Relaxed point defects in SiBeN2 (P41212)

Each is one defect in a periodic cell, named by the atoms that it adds and removes. Nearby atoms may have rearranged, and its site needn't be the most stable one. Unless it was free, the lattice is the bulk crystal's, which may come from another functional.

One Si vacancy (Be32N64Si31, net moment 4 μB), relaxed in r2SCAN:
127
Lattice="0 9.8312 -5.7275 9.8312 9.8312 -11.455 0 -19.6624 0" pbc="T T T"
Si 8.98 -0.848 -14.322
N 8.882 0.897 -14.291
Si 8.993 4.078 -14.313
N 8.881 5.821 -14.301
Si 8.983 8.98 -14.316
N 8.876 10.723 -14.306
Si 8.99 13.902 -14.318
N 8.883 15.645 -14.298
N 6.463 -3.404 -12.869
Si 8.207 -3.302 -12.884
Be 6.493 -1.586 -12.888
N 8.309 -1.558 -12.9
N 6.465 1.514 -12.87
Si 8.209 1.616 -12.881
Be 6.496 3.334 -12.887
N 8.315 3.36 -12.9
N 6.464 6.427 -12.87
Si 8.208 6.535 -12.883
Be 6.497 8.249 -12.888
N 8.301 8.273 -12.908
N 6.445 11.351 -12.884
Si 8.198 11.441 -12.902
Be 6.491 13.165 -12.886
N 8.322 13.18 -12.899
Be 8.96 -5.811 -11.451
Si 5.751 -4.08 -11.455
N 8.92 -3.982 -11.469
Be 8.947 -0.884 -11.455
Si 5.752 0.833 -11.458
N 8.919 0.936 -11.467
Be 8.952 4.035 -11.452
Si 5.753 5.753 -11.455
N 8.923 5.85 -11.47
Be 8.996 8.996 -11.455
Si 5.749 10.666 -11.46
N 5.858 -5.824 -11.439
N 5.849 -0.911 -11.441
N 5.859 4.009 -11.438
N 5.85 8.923 -11.44
N 8.702 10.687 -11.434
N 6.415 -8.277 -10.039
Be 8.265 -8.247 -9.998
Si 6.536 -6.536 -10.024
N 8.283 -6.44 -10.001
N 6.427 -3.368 -10.041
Be 8.245 -3.338 -10.022
Si 6.53 -1.624 -10.026
N 8.273 -1.522 -10.01
N 6.424 1.549 -10.043
Be 8.245 1.574 -10.024
Si 6.531 3.294 -10.023
N 8.276 3.392 -10.004
N 6.427 6.464 -10.04
Be 8.249 6.497 -10.022
Si 6.535 8.208 -10.027
N 8.273 8.301 -10.002
Be 5.794 -8.961 -8.591
N 5.826 -5.857 -8.61
Si 4.081 -5.753 -8.594
N 3.974 -4.009 -8.577
Be 5.794 -4.038 -8.59
N 5.814 -0.948 -8.612
Si 4.071 -0.841 -8.592
N 3.977 0.902 -8.574
Be 5.783 0.871 -8.6
N 5.823 3.974 -8.606
Si 4.078 4.081 -8.589
N 3.974 5.826 -8.572
Be 5.793 5.794 -8.592
N 5.821 8.881 -8.609
Si 4.078 8.993 -8.597
N 3.994 10.736 -8.582
N 1.584 -8.219 -7.309
Si 3.314 -8.21 -7.164
N 3.42 -6.462 -7.173
Si 3.294 -3.3 -7.16
Be 1.574 -1.587 -7.159
N 3.392 -1.555 -7.179
Si 3.29 1.617 -7.163
Be 1.576 3.337 -7.158
N 3.396 3.362 -7.178
Si 3.295 6.536 -7.158
Be 1.585 8.265 -7.185
N 3.391 8.283 -7.181
Be 1.557 -6.498 -7.142
N 1.549 -3.407 -7.139
N 1.546 1.513 -7.139
N 1.554 6.415 -7.144
N 4.003 -8.898 -5.751
N 4.007 -13.805 -5.744
Be 4.02 -10.703 -5.732
N 0.934 -5.828 -5.704
Be 4.043 -5.788 -5.727
Si 0.833 -4.079 -5.724
N 4.009 -3.972 -5.744
N 0.936 -0.912 -5.715
Be 4.035 -0.879 -5.73
Si 0.832 0.832 -5.727
N 4.004 0.941 -5.747
N 0.941 4.004 -5.708
Be 4.033 4.033 -5.727
Si 0.835 5.749 -5.723
N 0.856 8.702 -5.749
N 1.519 -13.217 -4.299
Be 3.333 -13.172 -4.296
Si 1.61 -11.464 -4.281
N 3.349 -11.341 -4.284
Be 3.333 -8.274 -4.313
Si 1.621 -6.518 -4.291
N 3.369 -6.411 -4.282
N 1.514 -3.366 -4.312
Be 3.334 -3.336 -4.295
Si 1.616 -1.622 -4.302
N 3.36 -1.516 -4.282
N 1.513 1.546 -4.316
Be 3.337 1.576 -4.297
Si 1.617 3.29 -4.292
N 3.362 3.396 -4.277
N 1.612 -8.248 -4.146
Be 0.871 -13.879 -2.855
N 0.892 -10.786 -2.877
Be 0.852 -8.981 -2.863
N 0.905 -5.837 -2.873
Be 0.87 -4.037 -2.864
N 0.897 -0.949 -2.891
Be 0.85 0.852 -2.865
N 0.902 3.977 -2.881
